Relaxed surfaces of VB4 (Pnnm)

Miller indices refer to the conventional cell with roughly a = 4.7 Å, b = 5.5 Å, c = 2.9 Å. A slab's termination, or an adsorbate's site, needn't be the most stable one. Unless it was free, the lattice is the bulk crystal's, which may come from another functional.

A (101) slab (40 B and 10 V atoms), relaxed in r2SCAN:
50
Lattice="5.5542 0 0 0 5.6529 0 0 0 25.5488" pbc="T T F"
B 1.851 2.446 7.466
B 0.926 5.273 7.466
B 3.455 2.217 7.625
B 4.876 5.044 7.625
V 5.544 1.464 7.809
V 2.787 4.291 7.809
B 2.008 0.804 8.145
B 0.769 3.63 8.145
B 3.748 0.578 8.275
B 4.583 3.405 8.275
B 0.963 1.06 9.77
B 1.814 3.887 9.77
B 4.76 0.882 9.875
B 3.571 3.708 9.875
V 2.778 0.138 10.294
V 5.553 2.964 10.294
B 1.969 2.241 10.717
B 0.808 5.067 10.717
B 3.737 2.08 10.812
B 4.594 4.907 10.812
B 0.96 2.534 12.24
B 1.817 5.36 12.24
B 4.743 2.383 12.333
B 3.588 5.21 12.333
V 2.777 1.645 12.774
V 0 4.471 12.774
B 0.811 0.906 13.216
B 1.966 3.733 13.216
B 4.594 0.756 13.309
B 3.737 3.583 13.309
B 1.817 1.209 14.737
B 0.96 4.036 14.737
B 3.585 1.049 14.832
B 4.746 3.875 14.832
V 0.001 0.326 15.255
V 2.776 3.152 15.255
B 0.794 2.408 15.674
B 1.983 5.235 15.674
B 4.591 2.229 15.779
B 3.741 5.056 15.779
B 1.806 2.711 17.274
B 0.971 5.538 17.274
B 3.547 2.486 17.403
B 4.785 5.312 17.403
V 0.01 1.825 17.74
V 2.767 4.652 17.74
B 2.099 1.072 17.923
B 0.678 3.899 17.923
B 3.703 0.843 18.083
B 4.628 3.67 18.083

A (010) slab (48 B and 12 V atoms), relaxed in r2SCAN:
60
Lattice="5.6529 0 0 2.672 4.9815 0 0 0 30.3039" pbc="T T F"
B 3.9 0.028 7.312
B 1.865 3.429 7.313
B 2.345 0.392 7.638
B 1.45 1.886 7.638
V 3.902 2.337 8.064
V 0.097 0.062 8.181
B 3.599 0.443 9.089
B 6.098 1.973 9.113
B 2.09 2.966 9.089
B 4.619 4.445 9.112
B 3.294 1.973 10.03
B 4.9 2.935 9.989
B 7.488 4.483 10.069
B 0.747 0.449 10.15
V 6.934 2.48 10.977
V 5.462 4.941 10.977
B 3.302 1.976 11.839
B 4.931 2.952 11.842
B 0.797 0.479 11.9
B 7.487 4.482 11.85
B 3.61 0.467 12.844
B 2.115 2.963 12.843
B 6.131 1.991 12.866
B 4.65 4.462 12.863
V 4.11 2.464 13.739
V 8.285 4.957 13.751
B 3.587 0.456 14.621
B 6.112 1.971 14.644
B 2.092 2.945 14.619
B 4.625 4.456 14.642
B 0.761 0.456 15.645
B 3.285 1.971 15.621
B 4.919 2.945 15.646
B 7.451 4.456 15.624
V 6.937 2.464 16.526
V 5.458 4.957 16.515
B 0.784 0.467 17.422
B 3.305 1.991 17.399
B 4.941 2.963 17.423
B 7.476 4.462 17.403
B 3.623 0.479 18.365
B 6.129 1.976 18.426
B 2.105 2.952 18.423
B 4.66 4.482 18.415
V 4.108 2.48 19.288
V 8.288 4.941 19.289
B 3.574 0.449 20.115
B 6.12 1.973 20.236
B 4.662 4.483 20.196
B 2.074 2.935 20.276
B 0.773 0.443 21.176
B 3.272 1.973 21.153
B 4.917 2.966 21.176
B 7.446 4.445 21.153
V 2.923 0.062 22.084
V 6.729 2.337 22.201
B 5.171 0.392 22.627
B 4.277 1.886 22.627
B 1.074 0.028 22.954
B 4.691 3.429 22.953

A (201) slab (48 B and 12 V atoms), relaxed in r2SCAN with the first 24 atoms held:
60
Lattice="5.5542 0 0 0 7.5651 0 0 0 25.563" pbc="T T F"
B 3.706 6.042 10.838
B 1.935 6.107 10.76
V 2.777 4.013 11.002
B 3.619 1.919 11.245
B 1.848 1.985 11.166
B 0.842 3.439 11.69
B 4.625 3.373 11.769
V 0 1.344 11.933
B 0.929 6.881 12.097
B 4.712 6.815 12.176
B 1.935 0.77 12.621
B 3.706 0.704 12.699
V 2.777 6.241 12.863
B 1.848 4.212 13.028
B 3.619 4.147 13.106
B 4.625 5.6 13.63
B 0.842 5.666 13.551
V 0 3.572 13.794
B 0.929 1.543 13.958
B 4.712 1.478 14.037
B 1.935 2.997 14.482
B 3.706 2.931 14.561
V 2.777 0.903 14.725
B 1.848 6.44 14.889
V 2.786 7.032 7.325
B 1.89 5.209 7.618
B 3.522 5.109 7.785
B 0.838 6.476 8.021
B 4.611 6.441 8.066
V 5.548 4.446 8.201
B 0.908 2.493 8.491
B 4.822 2.407 8.643
B 1.964 3.851 8.785
B 3.729 3.751 8.916
V 2.79 1.815 9.171
B 1.825 7.38 9.231
B 3.622 7.292 9.346
B 0.847 1.222 9.806
B 4.603 1.117 9.902
V 0.002 6.68 10.076
B 0.935 4.669 10.228
B 4.727 4.59 10.332
B 3.616 6.359 14.994
B 0.823 0.316 15.366
B 4.626 0.236 15.461
V 0.008 5.784 15.682
B 0.97 3.791 15.833
B 4.705 3.672 15.953
B 1.978 5.261 16.404
B 3.716 5.181 16.538
V 2.765 3.086 16.571
B 1.82 1.113 16.766
B 3.588 0.975 16.882
B 0.711 2.457 17.011
B 4.653 2.331 17.179
V 0.016 0.447 17.49
B 0.916 6.063 17.628
B 4.84 5.974 17.732
B 2.05 7.258 17.866
B 3.659 7.036 17.978
